Relaxed surfaces of GeWO4 (P213)

Miller indices refer to the conventional cell with roughly a = 7.1 Å. A slab's termination, or an adsorbate's site, needn't be the most stable one. Unless it was free, the lattice is the bulk crystal's, which may come from another functional.

A (201) slab (16 Ge, 64 O and 16 W atoms), relaxed in r2SCAN+U with the first 42 atoms held:
96
Lattice="7.3039 0 0 0 16.332 0 0 0 28.7781" pbc="T T F"
O 2.188 14.044 11.609
W 4.84 6.001 11.978
Ge 2.32 0.596 12.093
O 0.423 0.177 12.281
O 1.042 5.213 12.44
W 2.463 9.838 12.471
O 5.339 14.786 12.452
O 5.116 1.303 12.594
O 1.965 2.422 12.682
O 5.617 7.377 12.83
O 1.464 8.496 12.918
W 6.115 16.293 13.041
O 4.694 4.586 13.072
O 1.687 11.345 13.06
O 4.075 9.622 13.231
Ge 5.972 9.204 13.419
W 1.189 3.798 13.534
O 2.61 0.065 13.949
O 5.84 12.087 13.903
O 6.881 3.319 14.163
Ge 1.332 12.912 14.168
Ge 4.984 3.42 14.61
O 3.229 13.013 14.616
O 6.262 16.267 14.829
O 2.188 4.245 14.875
W 4.84 12.534 15.244
Ge 2.32 7.128 15.359
O 0.423 6.71 15.547
W 2.463 0.039 15.737
O 5.339 4.987 15.718
O 1.042 11.746 15.706
O 5.116 7.836 15.86
O 1.965 8.955 15.948
O 5.617 13.91 16.096
O 1.464 15.029 16.184
O 1.687 1.546 16.327
W 6.115 6.494 16.307
O 4.694 11.119 16.338
O 4.075 16.155 16.497
Ge 5.972 15.736 16.685
W 1.189 10.331 16.8
O 5.84 2.288 17.169
O 6.106 15.434 7.625
O 3.174 3.498 7.683
Ge 1.568 0.264 7.814
O 3.509 0.212 8.046
Ge 2.299 10.419 8.841
W 4.942 15.791 8.828
O 0.458 9.991 9.013
O 1.495 1.717 9.131
O 1.396 15.229 9.134
W 2.6 3.157 9.248
O 5.203 8.624 9.223
O 1.981 12.284 9.365
O 5.232 11.462 9.536
O 4.471 14.273 9.67
W 6.131 9.936 9.818
O 1.725 4.582 9.893
O 5.69 0.649 9.984
W 1.302 13.742 10.158
O 4.01 2.762 10.335
O 6.903 13.404 10.593
O 5.842 5.499 10.671
O 2.617 9.91 10.681
Ge 1.353 6.254 10.842
Ge 5.749 2.349 10.852
Ge 5.041 12.952 10.994
O 3.216 6.434 11.336
O 6.322 9.789 11.607
O 2.67 6.543 17.171
O 6.868 9.898 17.442
Ge 1.389 3.38 17.784
Ge 5.005 10.078 17.936
Ge 2.097 13.983 17.926
O 6.269 6.422 18.097
O 2.19 10.833 18.107
O 3.251 2.928 18.185
O 0.358 13.57 18.444
W 4.954 2.59 18.621
O 2.038 15.683 18.794
O 5.377 11.75 18.886
W 2.479 6.396 18.96
O 0.819 2.059 19.108
O 1.58 4.87 19.242
O 5.633 4.048 19.413
W 6.251 13.175 19.53
O 5.048 1.103 19.644
O 1.551 7.708 19.556
O 5.147 14.615 19.647
O 4.11 6.341 19.765
W 1.29 0.541 19.95
Ge 5.951 5.913 19.937
O 7.161 16.12 20.732
Ge 5.22 16.068 20.964
O 6.826 12.834 21.095
O 2.454 0.898 21.153

A (211) slab (16 Ge, 64 O and 16 W atoms), relaxed in r2SCAN+U with the first 37 atoms held:
96
Lattice="10.3293 0 0 0 12.6507 0 0 0 27.8776" pbc="T T F"
O 4.727 8.145 11.535
O 5.817 10.671 11.637
Ge 1.884 0.769 11.843
O 2.07 7.17 11.95
Ge 7.747 1.91 12.246
W 7.747 6.275 12.246
O 7.747 8.007 12.246
O 3.476 12.362 12.235
O 9.435 5.709 12.467
O 6.2 0.777 12.612
W 5.165 11.965 12.696
W 3.484 7.748 12.767
O 4.708 3.928 12.968
Ge 0.699 4.986 13.334
O 8.837 0.777 13.403
O 0.513 11.387 13.441
O 6.711 5.709 13.598
O 1.93 1.492 13.655
O 3.039 9.211 13.705
O 4.074 6.454 13.861
O 8.185 10.671 14.222
O 5.165 11.387 14.329
W 9.428 11.965 14.258
O 9.892 3.928 14.517
Ge 5.165 4.986 14.544
O 0.653 6.454 14.619
Ge 7.048 9.203 14.825
O 7.234 2.953 14.932
W 2.582 2.059 15.228
O 2.582 3.79 15.228
O 8.641 8.145 15.217
Ge 2.582 10.344 15.228
O 4.271 1.492 15.449
O 1.036 9.211 15.594
W 8.648 3.531 15.748
W 0 7.748 15.678
O 9.873 12.362 15.95
O 9.478 8.691 7.122
Ge 0.98 0.541 7.719
O 0.955 6.578 7.976
O 1.823 9.49 8.105
W 9.806 7.521 8.323
O 8.386 6.381 8.389
O 9.79 12.354 8.496
O 0.796 2.091 8.903
Ge 7.255 4.969 8.878
O 2.17 12.237 8.888
O 7.12 11.393 9.051
W 2.454 10.491 9.339
O 8.81 3.861 9.364
Ge 2.338 6.277 9.606
O 4.198 10.102 9.577
W 8.57 11.966 9.776
W 0.112 3.403 9.924
O 1.158 4.876 10.018
O 10.031 8.237 9.98
Ge 5.798 9.315 10.282
O 3.783 4.968 10.352
O 5.682 2.862 10.485
O 8.213 0.795 10.727
O 7.104 5.672 10.679
O 1.557 10.092 10.836
O 9.188 10.693 10.875
O 2.96 2.282 11.231
W 4.286 3.511 11.262
O 10.286 2.815 11.541
Ge 10.273 9.238 11.59
Ge 5.993 0.761 16.163
O 3.776 9.043 16.258
O 1.548 1.587 16.542
O 8.129 5.021 16.635
O 7.046 9.965 16.56
O 9.15 2.222 16.863
O 5.886 7.095 16.871
Ge 1.992 4.735 17.155
O 3.101 6.364 17.182
O 0.032 7.123 17.274
W 4.271 7.718 17.323
O 5.065 12.048 17.292
O 5.937 1.966 17.617
Ge 9.935 0.599 17.653
O 2.288 11.69 17.804
Ge 7.155 5.917 18.034
O 8.06 12.358 17.978
O 3.246 3.787 18.073
O 5.824 4.636 18.083
W 7.725 10.598 18.103
O 9.244 9.852 18.331
W 3.769 12.214 18.52
W 4.902 3.119 18.591
O 3.733 1.307 18.897
O 4.402 8.37 18.971
O 6.615 10.132 19.478
O 4.148 11.121 19.935
O 5.226 3.108 20.261
Ge 5.113 9.601 20.473

A (110) slab (8 Ge, 32 O and 8 W atoms), relaxed in r2SCAN+U with the first 18 atoms held:
48
Lattice="7.3039 0 0 0 10.3293 0 0 0 24.5582" pbc="T T F"
O 6.881 4.512 10.532
O 5.617 8.783 10.55
W 2.463 0.901 10.988
Ge 4.984 4.466 10.988
O 1.464 9.817 10.988
O 2.188 5.165 11.5
O 4.075 0.456 11.641
Ge 5.972 0 11.687
O 1.687 2.145 12.024
O 5.339 5.602 12.535
O 0.423 7.291 12.918
Ge 2.32 7.747 12.871
O 5.84 2.582 13.058
Ge 1.332 3.281 13.57
W 6.115 6.845 13.57
O 5.116 8.259 13.57
O 3.229 3.235 14.027
O 1.965 9.294 14.008
O 5.263 0.53 7.645
Ge 2.215 2.63 7.706
O 0.402 2.17 7.78
O 5.72 7.704 7.915
W 6.079 1.755 8.536
O 5.04 3.157 8.603
O 1.918 4.222 8.832
O 3.109 8.456 8.981
Ge 1.256 8.716 9.015
O 2.563 1.481 9.312
W 4.767 7.769 9.329
O 0.971 6.967 9.642
O 4.635 6.096 9.963
W 1.166 5.22 10.111
O 6.346 1.136 10.241
O 2.694 6.611 14.317
W 4.818 2.527 14.447
O 0.984 1.651 14.595
O 4.623 0.78 14.916
O 6.215 6.266 15.247
W 1.115 10.307 15.23
Ge 4.908 9.36 15.544
O 6.761 9.62 15.577
O 5.57 3.525 15.726
O 1.388 4.59 15.956
W 2.427 5.991 16.022
O 2.068 0.043 16.644
O 4.054 5.577 16.778
Ge 5.866 5.117 16.853
O 1.611 7.217 16.914

A (312) slab (24 Ge, 96 O and 24 W atoms), relaxed in r2SCAN+U with the first 72 atoms held:
144
Lattice="12.6507 0 0 -4.2169 15.7782 0 0 0 28.8311" pbc="T T F"
O 2.953 1.802 11.49
W 7.748 8.793 11.59
Ge 4.986 11.635 11.62
Ge 9.203 1.843 11.701
O -1.263 11.838 11.691
W -0.686 7.129 11.838
Ge 1.91 4.508 11.884
W 6.275 4.508 11.884
O 8.007 4.508 11.884
O 0.777 6.096 11.952
O 3.928 7.628 12.019
O -1.98 14.595 11.955
O 1.492 10.487 12.169
W -0.686 13.381 12.225
Ge 0.769 0.046 12.332
O 5.709 2.892 12.421
O 9.211 9.407 12.428
O 2.953 15.662 12.473
O 3.928 12.974 12.567
O 6.454 8.42 12.776
O 6.454 11.923 12.874
O 5.709 5.78 13.016
O 8.145 14.335 13.019
O 0.777 3.656 13.226
O -1.263 7.437 13.442
W 3.531 14.428 13.542
Ge 4.986 1.492 13.572
O 11.387 1.695 13.643
Ge 4.986 7.478 13.653
Ge -2.307 10.143 13.837
W 2.059 10.143 13.837
O 3.79 10.143 13.837
W 7.748 12.764 13.79
O 10.671 4.452 13.907
O 9.211 11.731 13.904
O -0.289 13.264 13.971
O 1.492 0.344 14.121
W -0.686 3.238 14.177
Ge 9.203 5.682 14.284
O 2.953 5.519 14.425
O 1.492 8.527 14.373
O 4.994 15.042 14.38
O 3.928 2.831 14.519
O 2.237 14.055 14.728
O 6.454 1.78 14.826
O 8.145 4.192 14.971
O 1.492 11.416 14.968
O 9.211 9.291 15.178
O 7.17 13.073 15.394
W 3.531 4.285 15.494
Ge 0.769 7.127 15.524
O 7.17 7.33 15.595
Ge 0.769 13.113 15.605
W 7.748 2.621 15.742
W 2.059 0 15.789
O 3.79 0 15.789
Ge 10.344 0 15.789
O 9.211 1.588 15.856
O -0.289 3.12 15.923
O 6.454 10.087 15.859
O 9.926 5.979 16.073
W 7.748 8.873 16.129
Ge 4.986 11.317 16.236
O 4.994 4.899 16.332
O -2.725 14.162 16.325
O -1.263 11.154 16.377
O -0.289 8.466 16.471
O 2.237 3.912 16.68
O 2.237 7.415 16.778
O 1.492 1.272 16.92
O 3.928 9.827 16.923
O 4.994 14.926 17.13
O 9.078 2.139 7.534
O 6.843 0.413 8.007
Ge 0.491 0.045 8.133
O 6.489 3.323 8.15
W 7.634 1.905 8.435
Ge 5.016 4.429 8.394
O 5.429 15.034 8.541
O -1.165 4.454 8.561
O -0.266 1.694 8.659
O 2.157 0.492 9.096
O 3.917 2.906 9.065
O 4.935 7.917 9.341
W -0.706 3.178 9.602
O 8.065 14.875 9.598
O 2.908 6.033 9.826
W 3.484 1.394 9.906
O 2.227 8.92 9.961
W 6.283 14.684 9.973
Ge 9.048 5.698 10.136
O 4.979 0.396 10.153
O 8.013 1.795 10.234
O 5.716 4.839 10.235
W 3.506 7.618 10.254
Ge 0.861 10.105 10.333
Ge 2.093 14.912 10.319
O 7.195 10.02 10.536
O 0.724 3.717 10.551
O 5.791 13.043 10.552
O 10.558 2.852 10.712
O 8.173 7.269 10.672
O 10.637 6.229 10.979
O -0.296 8.683 11.051
O 10.019 0.13 11.199
O 0.819 13.802 11.303
Ge 6.323 5.91 17.233
O 7.12 2.926 17.312
W -0.614 9.95 17.427
Ge 4.733 0.951 17.543
Ge 0.694 3.014 17.563
O -0.299 5.55 17.627
W 10.604 5.628 17.72
O 5.081 7.218 17.679
W 3.557 8.24 17.676
O 2.203 15.704 17.723
Ge 8.998 12.313 17.802
O 8.165 8.708 17.852
O 5.67 11.616 17.977
O 2.951 12.959 18.02
O 10.038 4.086 18.229
O 0.902 10.634 18.159
W 3.566 14.625 18.167
O 11.718 0.835 18.29
O 7.772 13.776 18.317
O -1.88 9.59 18.648
O -0.435 15.641 18.644
O 10.052 6.947 18.889
O -2.314 12.889 18.969
O 0.386 13.121 19.14
O 3.027 8.494 19.275
W 8 15.277 19.264
Ge 1.724 11.872 19.37
Ge 9.344 8.545 19.495
O 8.118 11.355 19.452
W -1.104 14.143 19.532
W 6.342 11.388 19.633
O -2.903 15.353 19.632
O 4.095 14.847 19.844
O 5.857 9.862 20.231
O 5.733 12.721 20.734
O 6.901 15.18 20.72
O -0.987 14.227 21.224
Ge 5.34 14.404 21.447
